Relaxed crystal structures

PrH2 (Fm-3m), relaxed in r2SCAN:
{"group": "Fm-3m", "cell": {"a": 5.557}, "sites": [["Pr", "4a", 0, 0, 0], ["H", "8c", 0.25, 0.25, 0.25]]}

K2Au (Fm-3m), relaxed in r2SCAN:
{"group": "Fm-3m", "cell": {"a": 7.93}, "sites": [["Au", "4a", 0, 0, 0], ["K", "8c", 0.25, 0.25, 0.25]]}

Na2Au (Fm-3m), relaxed in r2SCAN:
{"group": "Fm-3m", "cell": {"a": 6.925}, "sites": [["Au", "4a", 0, 0, 0], ["Na", "8c", 0.25, 0.25, 0.25]]}

Pt2Si (Fm-3m), relaxed in PBEsol:
{"group": "Fm-3m", "cell": {"a": 5.678}, "sites": [["Si", "4a", 0, 0, 0], ["Pt", "8c", 0.25, 0.25, 0.25]]}
